Relaxed crystal structures

KPt6AgB2 (P6/mmm), relaxed in r2SCAN:
{"group": "P6/mmm", "cell": {"a": 5.595, "c": 5.578}, "sites": [["K", "1a", 0, 0, 0], ["Pt", "6i", 0.5, 0, 0.2593], ["Ag", "1b", 0, 0, 0.5], ["B", "2c", "1/3", "2/3", 0]]}

TbRh3B2 (P6/mmm), relaxed in r2SCAN:
{"group": "P6/mmm", "cell": {"a": 5.394, "c": 3.114}, "sites": [["Tb", "1a", 0, 0, 0], ["Rh", "3g", 0.5, 0, 0.5], ["B", "2c", "1/3", "2/3", 0]]}

Mg2Ir5SiB2 (P4/mbm), relaxed in PBEsol:
{"group": "P4/mbm", "cell": {"a": 9.318, "c": 2.885}, "sites": [["Mg", "4g", 0.1751, 0.6751, 0], ["Ir", "2c", 0, 0.5, 0.5], ["Ir", "8j", 0.0717, 0.2094, 0.5], ["Si", "2a", 0, 0, 0], ["B", "4g", 0.3742, 0.8742, 0]]}

SmMnB4 (Pbam), relaxed in r2SCAN:
{"group": "Pbam", "cell": {"a": 6.009, "b": 11.653, "c": 3.481}, "sites": [["Sm", "4g", 0.1259, 0.1511, 0], ["Mn", "4g", 0.132, 0.4143, 0], ["B", "4h", 0.023, 0.6893, 0.5], ["B", "4h", 0.1114, 0.5459, 0.5], ["B", "4h", 0.1395, 0.9672, 0.5], ["B", "4h", 0.2181, 0.8159, 0.5]]}

SmCo4B4 (P42/n), relaxed in r2SCAN:
{"group": "P4_2/n", "origin": 2, "cell": {"a": 6.981, "c": 3.767}, "sites": [["Sm", "2a", 0.25, 0.25, 0.25], ["Co", "8g", 0.1083, 0.6342, 0.1439], ["B", "8g", 0.0467, 0.9119, 0.1469]]}

Pr2Ni5B4 (C2/m), relaxed in r2SCAN:
{"group": "C2/m", "cell": {"a": 9.751, "b": 5.1, "c": 6.774, "beta": 125.49}, "sites": [["Pr", "4i", 0.2743, 0, 0.8518], ["Ni", "2a", 0, 0, 0], ["Ni", "8j", 0.0763, 0.253, 0.3734], ["B", "4i", 0.2207, 0, 0.3403], ["B", "4i", 0.4017, 0, 0.3619]]}

Er3Co11B4 (P6/mmm), relaxed in r2SCAN:
{"group": "P6/mmm", "cell": {"a": 4.995, "c": 9.657}, "sites": [["Er", "1a", 0, 0, 0], ["Er", "2e", 0, 0, 0.3444], ["Co", "2c", "1/3", "2/3", 0], ["Co", "3g", 0.5, 0, 0.5], ["Co", "6i", 0.5, 0, 0.1995], ["B", "4h", "1/3", "2/3", 0.3519]]}

TbNi4B (P6/mmm), relaxed in r2SCAN:
{"group": "P6/mmm", "cell": {"a": 4.944, "c": 6.884}, "sites": [["Tb", "1a", 0, 0, 0], ["Tb", "1b", 0, 0, 0.5], ["Ni", "2c", "1/3", "2/3", 0], ["Ni", "6i", 0.5, 0, 0.2918], ["B", "2d", "1/3", "2/3", 0.5]]}
